Relaxed structures: P63/mmc Mo2GaC(0001) on Pm-3m SrTl(100)

12 cells of Mo2GaC(0001) on 6 of SrTl(100), with [11-20] along [012]; the film is strained by +4.1% and −2.8% in the plane and −0.7% along its normal. The learned potential PET-MAD placed the film on the substrate, for up to three pairs of terminations. DFT then relaxed up to 6 Å on each side of the interface, with the rest of the substrate held and the rest of the film rigid, and the same atoms of each slab alone.

The interface (24 C, 24 Ga, 48 Mo, 18 Sr and 18 Tl atoms), relaxed in r2SCAN+rVV10:
132
Lattice="4.033 8.0661 0 -8.0661 8.0661 0 0 0 35.84" pbc="T T F"
Sr -4.031 4.031 6.527
Sr 0.002 4.031 6.527
Sr -8.064 8.064 6.527
Sr -4.031 8.064 6.527
Sr 0.002 8.064 6.527
Sr -4.031 12.097 6.527
Tl -2.015 2.018 8.363
Tl -6.048 6.052 8.363
Tl -2.015 6.052 8.363
Tl 2.018 6.052 8.363
Tl -6.048 10.085 8.363
Tl -2.015 10.085 8.363
Sr 0 0 10.496
Sr -4.033 4.033 10.496
Sr 0 4.033 10.496
Sr -4.033 8.066 10.496
Sr 0 8.066 10.496
Sr -4.033 12.099 10.496
Tl -2.079 2.309 12.644
Tl -1.971 5.678 12.677
Tl 1.986 5.676 12.731
Tl -6.021 10.307 12.701
Tl -2.04 10.452 12.72
Tl -2.064 13.895 12.687
Sr -0.061 8.052 14.028
Sr -3.888 8.015 14.182
Sr 3.865 8.085 14.252
Sr -0.012 3.782 15.225
Sr -4.084 4.18 15.186
Sr -4.055 12.153 15.287
Tl -1.763 6.353 16.21
Tl 1.735 6.386 16.2
Tl -6.124 6.587 16.16
Tl -5.885 9.556 16.175
Tl -1.914 9.72 16.2
Tl 1.66 9.683 16.204
Mo -1.342 2.695 18.544
Mo -3.025 5.381 18.547
Mo -0.009 5.417 18.511
Mo -7.697 8.041 18.487
Mo -4.736 8.059 18.516
Mo -3.375 10.689 18.506
Mo -0.322 10.686 18.501
Mo -6.393 10.793 18.544
Mo -5.081 13.446 18.538
Mo -1.684 8.028 18.567
Mo 1.344 8.033 18.563
Mo -2.013 13.396 18.551
C -2.901 3.575 19.607
C 0.12 3.612 19.634
C -4.598 6.265 19.63
C -3.248 8.942 19.64
C -6.272 8.973 19.613
C 2.827 8.96 19.609
C -4.912 11.634 19.634
C -1.895 11.593 19.591
C -3.571 14.335 19.605
C -1.561 6.254 19.678
C 1.466 6.267 19.675
C -0.215 8.951 19.658
Mo 0.232 1.793 20.806
Mo -1.448 4.475 20.82
Mo 1.573 4.49 20.833
Mo -6.166 7.168 20.808
Mo -3.151 7.174 20.828
Mo -0.103 7.17 20.85
Mo 2.938 7.175 20.817
Mo -4.814 9.852 20.824
Mo -1.785 9.855 20.827
Mo 1.236 9.868 20.827
Mo -3.465 12.527 20.803
Mo -0.451 12.509 20.798
Ga -1.293 2.7 22.88
Ga -2.973 5.388 22.88
Ga 0.052 5.388 22.88
Ga -7.678 8.077 22.88
Ga -4.653 8.077 22.88
Ga -1.629 8.077 22.88
Ga 1.396 8.077 22.88
Ga -6.334 10.766 22.88
Ga -3.309 10.766 22.88
Ga -0.284 10.766 22.88
Ga -4.989 13.454 22.88
Ga -1.965 13.454 22.88
Mo 0.245 1.784 24.962
Mo -4.46 4.473 24.962
Mo -1.436 4.473 24.962
Mo 1.589 4.473 24.962
Mo -6.141 7.161 24.962
Mo -3.116 7.161 24.962
Mo -0.091 7.161 24.962
Mo 2.934 7.161 24.962
Mo -4.796 9.85 24.962
Mo -1.772 9.85 24.962
Mo 1.253 9.85 24.962
Mo -3.452 12.539 24.962
C -2.912 3.569 26.133
C 0.113 3.569 26.133
C -4.592 6.258 26.133
C -1.568 6.258 26.133
C 1.457 6.258 26.133
C -6.273 8.946 26.133
C -3.248 8.946 26.133
C -0.223 8.946 26.133
C 2.801 8.946 26.133
C -4.928 11.635 26.133
C -1.904 11.635 26.133
C -3.584 14.324 26.133
Mo -1.358 2.664 27.286
Mo -3.038 5.353 27.286
Mo -0.014 5.353 27.286
Mo -7.744 8.041 27.286
Mo -4.719 8.041 27.286
Mo -1.694 8.041 27.286
Mo 1.331 8.041 27.286
Mo -6.399 10.73 27.286
Mo -3.375 10.73 27.286
Mo -0.35 10.73 27.286
Mo -5.055 13.419 27.286
Mo -2.03 13.419 27.286
Ga 0.205 1.775 29.366
Ga -1.476 4.464 29.366
Ga 1.549 4.464 29.366
Ga -6.181 7.153 29.366
Ga -3.156 7.153 29.366
Ga -0.131 7.153 29.366
Ga 2.893 7.153 29.366
Ga -4.837 9.841 29.366
Ga -1.812 9.841 29.366
Ga 1.213 9.841 29.366
Ga -3.492 12.53 29.366
Ga -0.468 12.53 29.366

The strained slab of P63/mmc Mo2GaC(0001) alone (24 C, 24 Ga and 48 Mo atoms), relaxed in r2SCAN+rVV10:
96
Lattice="4.033 8.0661 0 -8.0661 8.0661 0 0 0 24" pbc="T T F"
Mo -1.38 2.663 6.604
Mo -3.062 5.356 6.604
Mo -0.035 5.352 6.605
Mo -7.768 8.045 6.603
Mo -4.738 8.039 6.603
Mo -1.717 8.044 6.604
Mo 1.309 8.041 6.604
Mo -6.422 10.733 6.604
Mo -3.395 10.727 6.603
Mo -0.372 10.733 6.604
Mo -5.079 13.422 6.603
Mo -2.049 13.414 6.603
C -2.938 3.567 7.695
C 0.089 3.567 7.695
C -4.617 6.255 7.695
C -1.593 6.255 7.695
C 1.433 6.256 7.696
C -6.297 8.942 7.692
C -3.272 8.944 7.696
C -0.249 8.944 7.695
C 2.777 8.944 7.696
C -4.953 11.631 7.693
C -1.928 11.632 7.696
C -3.608 14.319 7.691
Mo 0.199 1.777 8.885
Mo -1.483 4.465 8.883
Mo 1.543 4.466 8.885
Mo -6.189 7.153 8.881
Mo -3.163 7.154 8.886
Mo -0.139 7.154 8.883
Mo 2.887 7.154 8.885
Mo -4.844 9.841 8.882
Mo -1.818 9.843 8.886
Mo 1.205 9.842 8.884
Mo -3.5 12.53 8.882
Mo -0.474 12.531 8.886
Ga -1.327 2.687 10.953
Ga -3.007 5.375 10.953
Ga 0.017 5.375 10.953
Ga -7.713 8.064 10.953
Ga -4.688 8.064 10.953
Ga -1.663 8.064 10.953
Ga 1.362 8.064 10.953
Ga -6.368 10.753 10.953
Ga -3.343 10.753 10.953
Ga -0.319 10.753 10.953
Ga -5.024 13.441 10.953
Ga -1.999 13.441 10.953
Mo 0.21 1.771 13.035
Mo -1.47 4.46 13.035
Mo 1.555 4.46 13.035
Mo -6.175 7.148 13.035
Mo -3.15 7.148 13.035
Mo -0.126 7.148 13.035
Mo 2.899 7.148 13.035
Mo -4.831 9.837 13.035
Mo -1.806 9.837 13.035
Mo 1.219 9.837 13.035
Mo -3.487 12.525 13.035
Mo -0.462 12.525 13.035
C -2.946 3.556 14.206
C 0.079 3.556 14.206
C -4.627 6.245 14.206
C -1.602 6.245 14.206
C 1.423 6.245 14.206
C -6.307 8.933 14.206
C -3.282 8.933 14.206
C -0.258 8.933 14.206
C 2.767 8.933 14.206
C -4.963 11.622 14.206
C -1.938 11.622 14.206
C -3.618 14.311 14.206
Mo -1.392 2.651 15.36
Mo -3.073 5.34 15.36
Mo -0.048 5.34 15.36
Mo -7.778 8.028 15.36
Mo -4.753 8.028 15.36
Mo -1.728 8.028 15.36
Mo 1.296 8.028 15.36
Mo -6.434 10.717 15.36
Mo -3.409 10.717 15.36
Mo -0.384 10.717 15.36
Mo -5.089 13.405 15.36
Mo -2.064 13.405 15.36
Ga 0.17 1.762 17.439
Ga -1.51 4.451 17.439
Ga 1.515 4.451 17.439
Ga -6.215 7.14 17.439
Ga -3.191 7.14 17.439
Ga -0.166 7.14 17.439
Ga 2.859 7.14 17.439
Ga -4.871 9.828 17.439
Ga -1.846 9.828 17.439
Ga 1.179 9.828 17.439
Ga -3.527 12.517 17.439
Ga -0.502 12.517 17.439

The interface (24 C, 24 Ga, 48 Mo, 18 Sr and 18 Tl atoms), relaxed in r2SCAN+rVV10:
132
Lattice="4.033 8.0661 0 -8.0661 8.0661 0 0 0 38.4" pbc="T T F"
Tl -2.008 2.014 7.41
Tl -6.041 6.046 7.41
Tl -2.008 6.046 7.41
Tl 2.025 6.047 7.41
Tl -6.041 10.08 7.41
Tl -2.008 10.08 7.41
Sr -4.027 4.034 9.368
Sr 0.006 4.034 9.368
Sr -8.06 8.067 9.368
Sr -4.027 8.067 9.368
Sr 0.006 8.067 9.368
Sr -4.027 12.1 9.368
Tl -2.012 2.018 11.323
Tl -6.045 6.051 11.323
Tl -2.012 6.051 11.323
Tl 2.021 6.051 11.323
Tl -6.045 10.084 11.323
Tl -2.012 10.084 11.323
Sr -4.022 8.079 13.35
Sr -4.023 12.102 13.349
Sr -4.036 4.038 13.359
Sr 0.007 4.035 13.359
Sr -8.05 8.069 13.36
Sr -0.006 8.07 13.351
Tl -6.027 6.068 15.346
Tl -2.017 6.062 15.344
Tl 2.014 6.058 15.336
Tl 2.012 10.07 15.319
Tl -6.038 10.095 15.372
Tl -2.005 10.084 15.386
Sr 0.009 0.024 17.396
Sr -3.998 4.018 17.412
Sr -0.038 4.013 17.394
Sr -4.032 8.113 17.401
Sr 0.004 8.069 17.399
Sr -4.004 12.1 17.371
Mo -2.038 4.944 20.336
Mo -5.425 10.237 20.275
Mo 0.709 10.19 20.326
Mo -2.369 10.25 20.259
Mo -0.428 2.133 20.352
Mo 1.044 4.897 20.372
Mo -6.723 7.469 20.403
Mo 2.293 7.53 20.399
Mo -4.079 12.966 20.434
Mo -1.089 12.984 20.382
Mo -3.728 7.468 20.462
Mo -0.767 7.484 20.45
C -1.938 3.129 21.431
C 1.084 3.059 21.393
C -5.294 8.498 21.44
C -3.937 11.113 21.396
C -0.892 11.127 21.378
C -0.233 0.361 21.458
C -3.6 5.691 21.524
C -0.537 5.697 21.511
C 0.732 8.447 21.474
C -2.296 8.526 21.453
C 2.449 5.757 21.56
C -2.61 13.795 21.577
Mo -3.492 3.929 22.633
Mo -0.471 3.934 22.635
Mo -6.849 9.35 22.63
Mo -3.847 9.385 22.629
Mo -0.837 9.386 22.626
Mo -5.523 11.983 22.648
Mo -2.464 11.969 22.642
Mo -2.149 6.645 22.69
Mo -5.189 6.666 22.698
Mo 0.877 6.656 22.689
Mo 2.205 9.356 22.656
Mo -4.179 14.747 22.701
Ga -0.314 2.188 24.725
Ga -1.995 4.877 24.725
Ga 1.03 4.877 24.725
Ga -6.7 7.566 24.725
Ga -3.675 7.566 24.725
Ga -0.65 7.566 24.725
Ga 2.374 7.566 24.725
Ga -5.356 10.255 24.725
Ga -2.331 10.255 24.725
Ga 0.694 10.255 24.725
Ga -4.011 12.943 24.725
Ga -0.986 12.943 24.725
Mo -3.482 3.961 26.807
Mo -0.457 3.961 26.807
Mo -5.163 6.65 26.807
Mo -2.138 6.65 26.807
Mo 0.887 6.65 26.807
Mo -6.843 9.339 26.807
Mo -3.818 9.339 26.807
Mo -0.793 9.339 26.807
Mo 2.231 9.339 26.807
Mo -5.499 12.027 26.807
Mo -2.474 12.027 26.807
Mo -4.154 14.716 26.807
C -0.253 0.369 27.978
C -1.934 3.058 27.978
C 1.091 3.058 27.978
C -3.614 5.746 27.978
C -0.589 5.746 27.978
C 2.435 5.746 27.978
C -5.295 8.435 27.978
C -2.27 8.435 27.978
C 0.755 8.435 27.978
C -3.95 11.124 27.978
C -0.925 11.124 27.978
C -2.606 13.812 27.978
Mo -0.38 2.153 29.131
Mo -2.06 4.841 29.131
Mo 0.965 4.841 29.131
Mo -6.765 7.53 29.131
Mo -3.741 7.53 29.131
Mo -0.716 7.53 29.131
Mo 2.309 7.53 29.131
Mo -5.421 10.219 29.131
Mo -2.396 10.219 29.131
Mo 0.628 10.219 29.131
Mo -4.077 12.907 29.131
Mo -1.052 12.907 29.131
Ga -3.522 3.953 31.211
Ga -0.497 3.953 31.211
Ga -5.203 6.641 31.211
Ga -2.178 6.641 31.211
Ga 0.847 6.641 31.211
Ga -6.883 9.33 31.211
Ga -3.858 9.33 31.211
Ga -0.834 9.33 31.211
Ga 2.191 9.33 31.211
Ga -5.539 12.019 31.211
Ga -2.514 12.019 31.211
Ga -4.194 14.708 31.211

The interface (24 C, 24 Ga, 48 Mo, 18 Sr and 18 Tl atoms), relaxed in r2SCAN+rVV10:
132
Lattice="4.033 8.0661 0 -8.0661 8.0661 0 0 0 35.84" pbc="T T F"
Sr -4.031 4.031 6.516
Sr 0.002 4.031 6.516
Sr -8.064 8.064 6.516
Sr -4.031 8.064 6.516
Sr 0.002 8.064 6.516
Sr -4.031 12.097 6.516
Tl -2.015 2.018 8.352
Tl -6.048 6.052 8.352
Tl -2.015 6.052 8.352
Tl 2.018 6.052 8.352
Tl -6.048 10.085 8.352
Tl -2.015 10.085 8.352
Sr 0 0 10.485
Sr -4.033 4.033 10.485
Sr 0 4.033 10.485
Sr -4.033 8.066 10.485
Sr 0 8.066 10.485
Sr -4.033 12.099 10.485
Tl 2.009 9.877 12.536
Tl 2.015 6.284 12.556
Tl -6.087 6.351 12.646
Tl -1.985 6.362 12.614
Tl -6.027 9.736 12.63
Tl -1.992 9.804 12.618
Sr -4.018 4.169 14.126
Sr 0.048 3.994 14.165
Sr -4.051 11.993 14.169
Sr 3.883 8.138 14.997
Sr 0.087 8.161 15.01
Sr -3.896 7.938 15.334
Tl -2.218 2.608 16.312
Tl -1.588 5.702 16.335
Tl 2.034 5.656 16.297
Tl -6 10.25 16.285
Tl -1.765 10.618 16.314
Tl -2.457 13.77 16.298
Ga -2.83 6.582 18.547
Ga 0.307 6.55 18.489
Ga -1.383 9.086 18.523
Ga 1.728 9.095 18.516
Ga -7.385 9.227 18.496
Ga -4.375 9.287 18.495
Ga 0.043 11.868 18.535
Ga -4.555 14.658 18.513
Ga -0.941 3.843 18.574
Ga -5.55 6.698 18.584
Ga -6.011 11.925 18.581
Ga -2.992 11.947 18.575
Mo -2.464 2.938 20.622
Mo 0.56 2.943 20.608
Mo -4.138 5.622 20.633
Mo -1.123 5.631 20.608
Mo 1.913 5.639 20.602
Mo -5.824 8.338 20.65
Mo -2.81 8.319 20.628
Mo 0.223 8.316 20.579
Mo 3.261 8.324 20.601
Mo -4.471 11.007 20.603
Mo -1.453 10.999 20.62
Mo -3.117 13.708 20.619
C 1.782 7.429 21.75
C -0.912 2.045 21.762
C -2.58 4.717 21.77
C 0.438 4.735 21.751
C -7.287 7.428 21.776
C -4.271 7.415 21.787
C -1.245 7.418 21.759
C -5.95 10.13 21.775
C -2.921 10.114 21.772
C 0.101 10.096 21.759
C -4.602 12.804 21.75
C -1.579 12.781 21.77
Mo -1.02 3.835 22.938
Mo -5.728 6.515 22.942
Mo -2.701 6.514 22.935
Mo 0.317 6.526 22.917
Mo -7.425 9.226 22.937
Mo -4.387 9.227 22.942
Mo -1.359 9.201 22.932
Mo 1.658 9.203 22.928
Mo -6.065 11.914 22.931
Mo -3.047 11.907 22.938
Mo -0.014 11.886 22.942
Mo -4.722 14.595 22.921
Ga -2.522 2.915 25.001
Ga 0.503 2.915 25.001
Ga -4.202 5.604 25.001
Ga -1.178 5.604 25.001
Ga 1.847 5.604 25.001
Ga -5.883 8.293 25.001
Ga -2.858 8.293 25.001
Ga 0.167 8.293 25.001
Ga 3.192 8.293 25.001
Ga -4.538 10.981 25.001
Ga -1.514 10.981 25.001
Ga -3.194 13.67 25.001
Mo -1.034 3.836 27.078
Mo -5.739 6.524 27.078
Mo -2.715 6.524 27.078
Mo 0.31 6.524 27.078
Mo -7.42 9.213 27.078
Mo -4.395 9.213 27.078
Mo -1.37 9.213 27.078
Mo 1.655 9.213 27.078
Mo -6.075 11.902 27.078
Mo -3.051 11.902 27.078
Mo -0.026 11.902 27.078
Mo -4.731 14.591 27.078
C -0.921 2.045 28.305
C -2.602 4.734 28.305
C 0.423 4.734 28.305
C -7.307 7.422 28.305
C -4.282 7.422 28.305
C -1.257 7.422 28.305
C 1.767 7.422 28.305
C -5.963 10.111 28.305
C -2.938 10.111 28.305
C 0.087 10.111 28.305
C -4.618 12.8 28.305
C -1.594 12.8 28.305
Mo -2.478 2.947 29.381
Mo 0.547 2.947 29.381
Mo -4.159 5.636 29.381
Mo -1.134 5.636 29.381
Mo 1.891 5.636 29.381
Mo -5.839 8.325 29.381
Mo -2.814 8.325 29.381
Mo 0.211 8.325 29.381
Mo 3.235 8.325 29.381
Mo -4.495 11.013 29.381
Mo -1.47 11.013 29.381
Mo -3.15 13.702 29.381

The strained slab of P63/mmc Mo2GaC(0001) alone (24 C, 24 Ga and 48 Mo atoms), relaxed in r2SCAN+rVV10:
96
Lattice="4.033 8.0661 0 -8.0661 8.0661 0 0 0 24" pbc="T T F"
Ga -0.989 3.828 6.544
Ga -5.694 6.517 6.544
Ga -2.669 6.517 6.544
Ga 0.356 6.517 6.544
Ga -7.374 9.206 6.544
Ga -4.349 9.206 6.544
Ga -1.325 9.206 6.544
Ga 1.7 9.206 6.544
Ga -6.03 11.894 6.544
Ga -3.005 11.894 6.544
Ga 0.02 11.894 6.544
Ga -4.685 14.583 6.544
Mo -2.457 2.939 8.674
Mo 0.568 2.939 8.674
Mo -4.137 5.628 8.674
Mo -1.112 5.628 8.674
Mo 1.912 5.627 8.674
Mo -5.817 8.316 8.674
Mo -2.793 8.316 8.674
Mo 0.232 8.316 8.674
Mo 3.257 8.316 8.674
Mo -4.473 11.005 8.674
Mo -1.448 11.005 8.674
Mo -3.129 13.694 8.674
C -0.906 2.037 9.82
C -2.587 4.725 9.82
C 0.438 4.725 9.82
C -7.292 7.414 9.82
C -4.267 7.414 9.82
C -1.242 7.414 9.82
C 1.782 7.414 9.82
C -5.948 10.103 9.82
C -2.923 10.103 9.82
C 0.102 10.103 9.82
C -4.603 12.791 9.82
C -1.578 12.791 9.82
Mo -1.025 3.829 10.985
Mo -5.73 6.518 10.985
Mo -2.705 6.518 10.985
Mo 0.319 6.518 10.985
Mo -7.411 9.207 10.985
Mo -4.386 9.207 10.985
Mo -1.361 9.207 10.985
Mo 1.664 9.207 10.985
Mo -6.066 11.896 10.985
Mo -3.042 11.896 10.985
Mo -0.017 11.896 10.985
Mo -4.722 14.584 10.985
Ga -2.523 2.905 13.052
Ga 0.502 2.905 13.052
Ga -4.203 5.594 13.052
Ga -1.178 5.594 13.052
Ga 1.846 5.594 13.052
Ga -5.884 8.283 13.052
Ga -2.859 8.283 13.052
Ga 0.166 8.283 13.052
Ga 3.191 8.283 13.052
Ga -4.539 10.971 13.052
Ga -1.514 10.971 13.052
Ga -3.195 13.66 13.052
Mo -1.035 3.826 15.129
Mo -5.74 6.514 15.129
Mo -2.715 6.514 15.129
Mo 0.309 6.514 15.129
Mo -7.421 9.203 15.129
Mo -4.396 9.203 15.129
Mo -1.371 9.203 15.129
Mo 1.654 9.203 15.129
Mo -6.076 11.892 15.129
Mo -3.051 11.892 15.129
Mo -0.027 11.892 15.129
Mo -4.732 14.58 15.129
C -0.922 2.035 16.356
C -2.603 4.723 16.356
C 0.422 4.723 16.356
C -7.308 7.412 16.356
C -4.283 7.412 16.356
C -1.258 7.412 16.356
C 1.767 7.412 16.356
C -5.963 10.101 16.356
C -2.939 10.101 16.356
C 0.086 10.101 16.356
C -4.619 12.79 16.356
C -1.594 12.79 16.356
Mo -2.479 2.937 17.432
Mo 0.546 2.937 17.432
Mo -4.159 5.626 17.432
Mo -1.135 5.626 17.432
Mo 1.89 5.626 17.432
Mo -5.84 8.315 17.432
Mo -2.815 8.315 17.432
Mo 0.21 8.315 17.432
Mo 3.235 8.315 17.432
Mo -4.495 11.003 17.432
Mo -1.471 11.003 17.432
Mo -3.151 13.692 17.432
